Relaxed structures: AlAs0.0625Sb0.9375/In0.75Al0.25As on AlSb(110)

Each layer is strained to the substrate's lattice, and an alloy is one quasirandom cell.

Bulk AlAs0.0625Sb0.9375, strained in its (110) plane (AlAs0.0625Sb0.9375), relaxed in r2SCAN+rVV10:
{"group": "Pmm2", "cell": {"a": 8.649, "b": 8.719, "c": 12.33}, "sites": [["Al", "2e", 0.2377, 0, 0.007], ["Al", "2e", 0.25, 0, 0.4994], ["Al", "2f", 0.2482, 0.5, 0.4974], ["Al", "2f", 0.2493, 0.5, 0.9997], ["Al", "2g", 0, 0.2377, 0.2425], ["Al", "2g", 0, 0.25, 0.75], ["Al", "2h", 0.5, 0.2482, 0.752], ["Al", "2h", 0.5, 0.2493, 0.2496], ["As", "1a", 0, 0, 0.1252], ["Sb", "1a", 0, 0, 0.6253], ["Sb", "1b", 0, 0.5, 0.126], ["Sb", "1b", 0, 0.5, 0.6252], ["Sb", "1c", 0.5, 0, 0.1247], ["Sb", "1c", 0.5, 0, 0.6254], ["Sb", "1d", 0.5, 0.5, 0.1253], ["Sb", "1d", 0.5, 0.5, 0.6252], ["Sb", "4i", 0.2475, 0.248, 0.3728], ["Sb", "4i", 0.248, 0.2475, 0.8778]]}

Bulk In0.75Al0.25As, strained in its (110) plane (4 Al, 16 As and 12 In atoms), relaxed in r2SCAN+rVV10:
32
Lattice="8.7186 0 0 0 12.33 0 0 0 8.2957" pbc="T T T"
As 2.18 10.666 0.941
As 2.189 4.616 1.038
As 6.53 4.644 1.028
In 0.018 6.167 1.013
In 4.342 6.158 1.013
As 6.543 10.755 1.039
In 0.021 12.274 1.021
In 4.342 12.27 1.023
As 0.007 1.562 3.121
As 4.347 1.472 3.218
In 2.197 3.081 3.174
In 6.519 3.092 3.175
As 4.36 7.636 3.204
As 8.717 7.664 3.213
In 2.197 9.194 3.159
In 6.521 9.197 3.166
As 2.181 4.827 5.186
As 6.536 4.852 5.202
Al 0.019 6.196 5.203
Al 4.34 6.19 5.204
As 6.434 10.897 5.187
In 0.017 12.277 5.2
Al 4.344 12.297 5.201
As 2.284 10.806 5.279
As 0.104 7.755 7.15
As 4.357 1.495 7.152
As 0.001 1.586 7.248
In 2.198 3.086 7.197
In 6.519 3.09 7.2
As 4.256 7.729 7.162
Al 2.2 9.214 7.205
In 6.522 9.196 7.207

A superlattice of the two layers (40 Al, 34 As, 24 In and 30 Sb atoms), relaxed in r2SCAN:
128
Lattice="8.7186 0 0 0 12.33 0 0 0 33.8886" pbc="T T T"
Al 4.338 0.068 0.965
Al 0.024 6.292 0.958
Al 4.338 6.254 1.027
Sb 2.156 10.832 1.013
Al 0.022 0.167 1.146
Sb 6.557 4.744 1.133
Sb 6.56 10.924 1.138
Sb 2.163 4.704 1.163
As 0.005 1.623 3.214
Sb 4.356 1.628 3.15
Al 6.648 3.082 3.228
Sb 0.002 7.801 3.174
Sb 4.359 7.81 3.198
Al 2.178 9.348 3.222
Al 2.072 3.072 3.263
Al 6.542 9.343 3.263
Al 4.362 0.095 5.338
Al -0.001 0.179 5.274
Al 4.362 6.222 5.341
Al 8.717 6.243 5.346
Sb 2.165 4.686 5.388
Sb 6.555 4.677 5.374
Sb 2.159 10.921 5.366
Sb 6.561 10.919 5.397
Sb 0.001 1.632 7.537
Sb 4.359 1.632 7.524
Sb 0 7.798 7.518
Sb 4.36 7.797 7.523
Al 2.165 9.361 7.543
Al 2.176 3.169 7.567
Al 6.544 3.167 7.561
Al 6.554 9.359 7.563
Al 4.359 0.084 9.698
Sb 2.164 4.692 9.745
Sb 6.555 4.691 9.741
Al 4.359 6.228 9.704
Al 0.001 6.252 9.692
Sb 2.159 10.906 9.732
Sb 6.56 10.91 9.741
Al 0.001 0.171 9.79
As 0 1.639 11.828
Sb 4.359 7.8 11.849
Sb 4.358 1.642 11.856
Al 2.073 3.081 11.882
Al 6.645 3.082 11.883
Sb 0 7.799 11.86
Al 2.179 9.339 11.891
Al 6.539 9.338 11.891
Al 0.001 0.182 13.864
Al 4.358 0.086 14.013
Sb 2.16 4.677 14.036
Sb 6.557 4.677 14.041
Al 0 6.246 14.023
Al 4.358 6.211 13.982
Sb 2.153 10.914 14.048
Sb 6.565 10.918 14.037
Sb 0 1.637 16.1
Sb 4.359 7.816 16.123
Sb 4.358 1.636 16.181
Al 2.175 3.171 16.244
Sb 8.718 7.808 16.179
Al 2.17 9.361 16.249
Al 6.547 9.36 16.225
Al 6.542 3.169 16.252
As 2.184 4.526 18.282
As 6.532 4.516 18.297
In 4.36 6.055 18.334
As 2.182 10.674 18.33
As 6.534 10.676 18.296
In 8.717 12.214 18.317
In 8.715 6.047 18.387
In 4.359 12.222 18.4
As 0.002 1.479 20.435
In 2.196 2.994 20.446
In 6.517 9.098 20.432
In 6.517 2.999 20.48
As 4.359 7.532 20.524
In 2.199 9.096 20.476
As 4.35 1.399 20.587
As 8.716 7.573 20.555
As 2.179 4.732 22.476
As 6.537 4.764 22.506
Al 0.019 6.109 22.539
Al 4.339 6.099 22.532
As 6.434 10.796 22.468
In 0.019 12.183 22.515
Al 4.344 12.2 22.542
As 2.286 10.707 22.6
As 4.358 1.399 24.488
In 2.198 2.992 24.496
In 6.52 2.996 24.505
As 4.256 7.634 24.494
As 0.105 7.662 24.485
Al 2.2 9.121 24.528
In 6.523 9.108 24.507
As 0 1.486 24.576
As 2.189 4.516 26.643
As 6.532 4.545 26.636
In 0.018 6.071 26.641
In 4.344 6.062 26.646
As 2.179 10.579 26.553
As 6.543 10.663 26.644
In 0.02 12.189 26.668
In 4.343 12.18 26.655
As 4.348 1.378 28.849
As 0.008 1.456 28.799
In 2.196 2.984 28.785
In 6.522 2.995 28.784
As 4.36 7.544 28.841
As -0.001 7.57 28.839
In 2.196 9.101 28.76
In 6.522 9.104 28.772
As 2.182 4.734 30.793
As 6.537 4.757 30.805
Al 0.017 6.098 30.826
Al 4.343 6.097 30.846
As 6.432 10.794 30.802
Al 4.347 12.2 30.831
As 2.289 10.708 30.878
In 0.016 12.177 30.904
As 4.358 1.41 32.779
In 2.2 3.01 32.815
In 6.519 3.011 32.812
As 4.26 7.618 32.839
As 0.101 7.662 32.778
Al 2.196 9.119 32.792
In 6.525 9.123 32.846
As 0.002 1.506 32.968
